Relaxed structures: Im-3m Li(110) on I-43d Y2C3(110)

12 cells of Li(110) on 2 of Y2C3(110), with [1-12] along [001]; the film is strained by −3.4% and −3.4% in the plane and +2.1% along its normal. The learned potential PET-MAD placed the film on the substrate, for up to three pairs of terminations. DFT then relaxed up to 6 Å on each side of the interface, with the rest of the substrate held and the rest of the film rigid, and the same atoms of each slab alone.

The interface (C48Li60Y32), relaxed in r2SCAN+rVV10:
140
Lattice="4.7462 6.7121 0 -9.4923 6.7121 0 0 0 35.84" pbc="T T F"
Y 0.083 4.449 6.897
Y -2.29 11.161 6.897
Y -8.153 7.722 6.967
Y -1.034 7.722 6.967
C -6.055 6.694 7.26
C 1.065 6.694 7.26
Y -2.125 1.957 7.576
Y -4.498 8.669 7.576
C -1.828 5.644 7.778
C -4.201 12.356 7.778
C -5.195 5.901 7.863
C 1.925 5.901 7.863
C -2.229 4.399 7.973
C -4.602 11.111 7.973
C 0.376 2.728 8.374
C -1.997 9.44 8.374
Y -4.553 3.736 9.134
Y 2.566 3.736 9.134
C 0.853 1.822 9.309
C -1.52 8.534 9.309
Y -3.07 6.638 9.713
Y 4.049 6.638 9.713
C -2.612 1.893 9.829
Y -6.649 6.818 9.766
Y 0.47 6.818 9.766
C -4.985 8.605 9.829
Y -0.946 3.665 10.278
Y -3.319 10.377 10.278
C -5.766 9.004 10.874
C 1.353 9.004 10.874
C -4.936 5.555 11.048
C 2.184 5.555 11.048
C -5.676 4.449 11.202
C 1.444 4.449 11.202
C -1.387 6.011 11.352
C -3.76 12.723 11.352
Y 1.425 2.015 11.979
Y -0.948 8.727 11.979
C -9.284 6.565 12.307
C -2.165 6.565 12.307
Y -3.307 4.349 12.502
Y 2.601 7.723 12.591
Y -4.519 7.754 12.581
Y -5.711 11.089 12.582
C -0.949 3.176 12.804
C -3.384 9.924 12.846
Y -6.906 5.351 13.14
Y 0.271 5.352 13.165
C -0.2 2.748 13.805
C -2.548 9.432 13.76
C 0.176 7.912 14.089
C -4.622 5.643 14.225
C -6.999 7.929 14.181
C 1.071 8.897 14.165
C 2.535 5.629 14.3
C -6.032 8.837 14.256
Y -9.266 7.012 14.819
Y -2.089 7.05 14.827
C -3.607 5.148 14.888
C 3.275 5.233 15.375
Y -0.712 10.094 15.429
Y -1.979 3.455 15.532
Y -4.283 10.035 15.466
Y 1.654 3.303 15.587
C -0.294 5.245 15.572
C -2.648 11.894 15.602
Y 1.425 7.006 16.02
Y -5.602 6.901 16.121
C -3.361 12.332 16.635
C -1.252 1.291 16.704
C -0.916 5.556 16.683
C -3.493 7.959 16.681
C -2.444 8.737 16.941
C -0.12 1.895 16.996
C -3.736 3.655 17.429
C -6.316 8.865 17.4
Y 3.984 5.66 17.719
Li -7.934 7.395 17.735
C -4.766 4.4 17.823
Li -2.255 10.962 17.788
C -6.241 10.028 17.982
Y -2.779 6.022 18.077
Li -0.756 8.838 18.246
Li -1.909 2.47 18.343
Li -4.152 9.073 18.425
Li 0.085 5.266 18.537
Li 0.947 2.801 18.616
Li -5.583 5.645 19.325
Li -6.193 8.335 19.503
Li -3.927 3.538 19.649
Li 1.515 7.144 19.655
Li 2.683 4.277 19.791
Li -3.515 12.089 20.74
Li -1.074 3.719 21.135
Li -3.453 8.289 21.249
Li -0.949 6.95 21.296
Li 3.732 6.968 21.472
Li 1.299 2.019 21.625
Li -1.32 10.25 21.629
Li -3.471 5.357 21.699
Li 1.34 5.207 21.831
Li -5.916 6.886 21.837
Li 1.373 8.737 21.904
Li -5.447 10.215 21.884
Li -1.033 1.909 24.085
Li -3.406 3.587 24.085
Li 1.34 3.587 24.085
Li -5.779 5.266 24.085
Li -1.033 5.266 24.085
Li 3.713 5.265 24.085
Li -8.152 6.944 24.085
Li -3.406 6.944 24.085
Li 1.34 6.943 24.085
Li -5.779 8.621 24.085
Li -1.033 8.621 24.085
Li -3.406 10.3 24.085
Li 1.337 1.914 26.534
Li -1.036 3.592 26.534
Li -3.409 5.27 26.534
Li 1.337 5.27 26.534
Li -5.783 6.948 26.534
Li -1.036 6.948 26.534
Li 3.71 6.948 26.534
Li -3.409 8.626 26.534
Li 1.337 8.626 26.534
Li -5.782 10.304 26.534
Li -1.036 10.304 26.534
Li -3.409 11.982 26.534
Li -1.044 1.917 28.93
Li -3.417 3.595 28.93
Li 1.329 3.594 28.93
Li -5.79 5.272 28.93
Li -1.044 5.272 28.93
Li 3.702 5.272 28.93
Li -8.163 6.95 28.93
Li -3.417 6.95 28.93
Li 1.329 6.95 28.93
Li -5.79 8.629 28.93
Li -1.044 8.629 28.93
Li -3.417 10.307 28.93

The strained slab of Im-3m Li(110) alone (Li60), relaxed in r2SCAN+rVV10:
60
Lattice="4.7462 6.7121 0 -9.4923 6.7121 0 0 0 23.04" pbc="T T F"
Li -1.042 1.91 6.678
Li -3.416 3.588 6.678
Li 1.331 3.588 6.678
Li -5.789 5.266 6.678
Li -1.043 5.266 6.678
Li 3.704 5.266 6.678
Li -8.162 6.944 6.678
Li -3.416 6.944 6.678
Li 1.331 6.944 6.678
Li -5.789 8.622 6.678
Li -1.043 8.622 6.678
Li -3.416 10.3 6.678
Li 1.339 1.908 9.072
Li -1.034 3.586 9.072
Li -3.408 5.264 9.072
Li 1.339 5.264 9.072
Li -5.781 6.942 9.072
Li -1.034 6.942 9.072
Li 3.712 6.942 9.072
Li -3.408 8.62 9.072
Li 1.339 8.62 9.072
Li -5.781 10.298 9.072
Li -1.034 10.298 9.072
Li -3.408 11.976 9.072
Li -1.03 1.902 11.517
Li -3.404 3.58 11.517
Li 1.343 3.58 11.517
Li -5.777 5.258 11.517
Li -1.03 5.258 11.517
Li 3.716 5.258 11.517
Li -8.15 6.936 11.517
Li -3.404 6.936 11.517
Li 1.343 6.936 11.517
Li -5.777 8.614 11.517
Li -1.03 8.614 11.517
Li -3.404 10.292 11.517
Li 1.34 1.907 13.967
Li -1.034 3.585 13.967
Li -3.407 5.263 13.967
Li 1.34 5.263 13.967
Li -5.78 6.941 13.967
Li -1.034 6.941 13.967
Li 3.713 6.941 13.967
Li -3.407 8.619 13.967
Li 1.34 8.619 13.967
Li -5.78 10.297 13.967
Li -1.034 10.297 13.967
Li -3.407 11.975 13.967
Li -1.041 1.909 16.362
Li -3.415 3.587 16.362
Li 1.332 3.587 16.362
Li -5.788 5.265 16.362
Li -1.041 5.265 16.362
Li 3.705 5.265 16.362
Li -8.161 6.943 16.362
Li -3.414 6.943 16.362
Li 1.332 6.943 16.362
Li -5.788 8.621 16.362
Li -1.041 8.621 16.362
Li -3.414 10.299 16.362

The interface (C48Li60Y32), relaxed in r2SCAN+rVV10:
140
Lattice="4.7462 6.7121 0 -9.4923 6.7121 0 0 0 38.4" pbc="T T F"
C -7.323 6.051 7.632
C -0.204 6.051 7.632
Y -5.449 7.494 7.758
Y 1.671 7.494 7.758
C -1.228 5.475 8.082
C -3.601 12.187 8.082
C -0.785 0.905 8.612
C -3.159 7.617 8.612
C -0.558 2.155 8.737
C -2.931 8.867 8.737
C -6.404 9.329 8.818
C 0.715 9.329 8.818
Y -3.277 5.229 9.359
Y -5.65 11.941 9.359
Y 0.207 4.308 9.85
Y -2.166 11.02 9.85
C -5.49 6.524 9.893
C 1.629 6.524 9.893
Y -8.086 7.643 9.888
Y -0.967 7.643 9.888
C -6.841 9.821 9.943
C 0.278 9.821 9.943
Y -2.169 2.066 10.687
Y -4.542 8.778 10.687
C -5.032 6.022 11.054
C 2.087 6.022 11.054
C -1.445 5.675 11.198
C -3.818 12.387 11.198
C -2.044 4.46 11.334
C -4.417 11.172 11.334
C 0.304 2.459 11.628
C -2.069 9.171 11.628
Y -4.541 3.734 12.276
Y 2.578 3.734 12.276
C 0.958 1.819 12.586
C -1.415 8.531 12.586
Y -6.648 6.712 12.854
Y -3.088 6.712 12.854
Y 0.472 6.712 12.854
Y 4.031 6.712 12.854
C -2.582 1.825 13.109
C -4.955 8.537 13.109
Y -0.934 3.692 13.439
Y -3.31 10.404 13.442
C -5.743 9.048 14.078
C 1.371 9.038 14.078
C -5.824 4.591 14.167
C 1.295 4.588 14.164
C -4.928 5.573 14.331
C 2.185 5.571 14.347
C -1.44 6.014 14.527
C -3.821 12.722 14.532
Y -8.075 8.66 15.174
Y -0.952 8.669 15.172
C -9.241 6.552 15.589
C -2.126 6.564 15.572
Y -3.233 4.412 15.716
Y -5.61 11.119 15.734
Y 2.587 7.747 15.764
Y -4.531 7.752 15.761
C -0.939 3.157 16.05
C -3.307 9.869 16.058
Y -6.811 5.389 16.273
Y 0.307 5.384 16.272
C 0.03 2.948 16.997
C -2.349 9.663 17.012
C -6.834 7.827 17.173
C 0.27 7.822 17.178
C -4.538 5.534 17.593
C 2.57 5.533 17.629
C -5.88 8.684 17.584
C 1.228 8.685 17.566
Y -2.14 7.012 17.945
Y -9.266 6.988 17.963
C -3.522 4.992 18.286
C -5.915 11.672 18.31
Y 1.807 3.241 18.518
Y -0.548 9.98 18.519
Y -1.822 3.329 18.559
Y -4.196 10.049 18.599
Li -5.679 6.911 18.79
Li 1.397 6.921 18.801
Li 3.382 5.334 20.536
Li -3.467 5.411 20.513
Li -7.544 5.537 20.94
Li 0.099 1.381 21.157
Li -0.076 4.352 21.235
Li -0.657 7.144 21.151
Li -3.24 8.496 21.214
Li -2.834 2.023 21.337
Li -6.328 8.465 21.252
Li -0.82 10.096 21.636
Li -5.173 6.016 23.249
Li -2.855 4.269 23.286
Li 1.984 3.73 23.35
Li 2.196 6.808 23.386
Li -4.894 12.066 23.361
Li -0.726 2.364 23.726
Li -7.707 7.366 23.705
Li -2.512 7.35 23.694
Li -4.962 9.049 23.699
Li -2.477 10.596 23.744
Li -0.325 5.584 23.8
Li 0.074 8.77 23.824
Li -0.298 0.575 26.055
Li -2.672 2.253 26.055
Li -5.045 3.931 26.055
Li -0.298 3.931 26.055
Li -7.418 5.609 26.055
Li -2.672 5.609 26.055
Li 2.075 5.609 26.055
Li -5.045 7.287 26.055
Li -0.298 7.287 26.055
Li -7.418 8.965 26.055
Li -2.672 8.965 26.055
Li -5.045 10.643 26.055
Li -0.302 2.257 28.505
Li -2.675 3.935 28.505
Li 2.071 3.935 28.505
Li -5.048 5.613 28.505
Li -0.302 5.613 28.505
Li -7.421 7.291 28.505
Li -2.675 7.291 28.505
Li 2.071 7.291 28.505
Li -5.048 8.969 28.505
Li -0.302 8.969 28.505
Li -2.675 10.647 28.505
Li -5.048 12.325 28.505
Li -0.309 0.582 30.901
Li -2.683 2.26 30.901
Li -5.056 3.938 30.901
Li -0.309 3.938 30.901
Li -7.429 5.616 30.901
Li -2.683 5.616 30.901
Li 2.064 5.616 30.901
Li -5.056 7.294 30.901
Li -0.309 7.294 30.901
Li -7.429 8.972 30.901
Li -2.683 8.972 30.901
Li -5.056 10.65 30.901

The interface (C48Li60Y32), relaxed in r2SCAN+rVV10:
140
Lattice="4.7462 6.7121 0 -9.4923 6.7121 0 0 0 36" pbc="T T F"
Y 1.27 3.128 6.522
Y -1.103 9.84 6.522
C -7.092 5.132 6.732
C 0.027 5.132 6.732
Y -5.562 7.222 7.162
Y 1.557 7.222 7.162
C -7.764 6.01 7.375
C -0.645 6.01 7.375
C -0.48 2.093 7.728
C -2.853 8.805 7.728
C -0.823 0.867 7.948
C -3.196 7.579 7.948
C -6.356 9.197 7.995
C 0.763 9.197 7.995
C 2.327 3.308 8.71
Y -3.336 5.298 8.72
C -0.046 10.02 8.71
Y -5.709 12.01 8.72
Y 0.253 4.392 9.279
Y -8.115 7.666 9.251
Y -0.996 7.666 9.251
Y -2.121 11.104 9.279
C -5.561 6.521 9.41
C 1.558 6.521 9.41
Y -2.134 2.061 9.894
Y -4.507 8.773 9.894
C -1.503 5.639 10.547
C -4.987 5.933 10.477
C 2.133 5.933 10.477
C -3.876 12.352 10.547
C -2.125 4.436 10.638
C -4.498 11.148 10.638
C 0.22 2.373 10.942
C -2.153 9.085 10.942
Y -4.537 3.715 11.588
Y 2.583 3.714 11.588
C 0.978 1.825 11.889
C -1.395 8.537 11.889
Y -6.648 6.712 12.145
Y -3.088 6.712 12.145
Y 0.472 6.712 12.145
Y 4.031 6.712 12.145
C -5.039 8.571 12.324
C 2.079 8.576 12.316
Y -0.98 3.677 12.69
Y -3.358 10.391 12.688
C -3.307 2.396 13.371
C -5.677 9.118 13.37
C -5.675 4.433 13.71
C 1.441 4.42 13.714
C -5.019 5.606 13.657
C 2.081 5.601 13.661
C -1.457 5.919 13.79
C -3.844 12.634 13.788
Y 1.381 1.994 14.447
Y -0.965 8.723 14.442
C -4.56 13.283 14.742
C -2.14 6.577 14.753
Y -3.27 4.383 14.99
Y -5.664 11.086 14.986
Y -4.532 7.71 15.09
Y 2.583 7.712 15.087
C -1.109 3.254 15.508
Y -6.971 5.334 15.54
C -3.522 9.985 15.509
Y 0.184 5.343 15.572
C -0.267 2.546 16.297
C -6.851 7.636 16.335
C 0.281 7.65 16.322
C -2.661 9.274 16.267
C 2.693 5.731 16.928
C -4.322 5.836 16.913
C -6.207 8.632 16.907
C 0.856 8.708 16.87
Y 0.27 0.393 17.289
Y -2.048 7.18 17.271
Li -5.146 3.673 17.41
Li 1.831 3.444 17.475
C -3.441 5.031 17.457
C -5.911 11.64 17.456
Y -2.012 3.248 17.918
Li -5.769 6.828 17.929
Li 1.391 6.953 17.939
Y -4.372 9.929 17.946
Li 2.803 4.991 19.469
Li -3.713 5.581 19.509
Li 0.06 8.734 19.52
Li -6.597 8.36 19.744
Li -1.829 11.288 19.713
Li -0.362 5.571 19.863
Li 0.393 2.67 20.102
Li 2.844 7.721 20.329
Li -3.975 12.819 20.274
Li -2.689 8.534 20.973
Li -5.458 9.982 21.9
Li -4.526 3.76 21.996
Li -5.31 6.72 21.956
Li -2.093 5.842 22.134
Li 0.609 7.482 22.149
Li -1.571 2.986 22.219
Li 1.242 4.53 22.195
Li 3.693 6.246 22.438
Li -8.102 8.029 22.367
Li -2.862 11.345 22.404
Li -0.954 1.287 24.651
Li -3.327 2.965 24.651
Li 1.419 2.965 24.651
Li -5.7 4.643 24.651
Li -0.954 4.643 24.651
Li -8.073 6.321 24.651
Li -3.327 6.321 24.651
Li 1.419 6.321 24.651
Li -5.7 7.999 24.651
Li -0.954 7.999 24.651
Li -3.327 9.677 24.651
Li -5.7 11.355 24.651
Li -0.957 2.969 27.1
Li -3.33 4.647 27.1
Li 1.416 4.647 27.1
Li -5.703 6.325 27.1
Li -0.957 6.325 27.1
Li 3.789 6.325 27.1
Li -8.076 8.003 27.1
Li -3.33 8.003 27.1
Li 1.416 8.003 27.1
Li -5.703 9.681 27.1
Li -0.957 9.681 27.1
Li -3.33 11.359 27.1
Li -0.965 1.294 29.496
Li -3.338 2.972 29.496
Li 1.409 2.972 29.496
Li -5.711 4.65 29.496
Li -0.965 4.65 29.496
Li -8.084 6.328 29.496
Li -3.338 6.328 29.496
Li 1.409 6.328 29.496
Li -5.711 8.006 29.496
Li -0.965 8.006 29.496
Li -3.338 9.684 29.496
Li -5.711 11.362 29.496
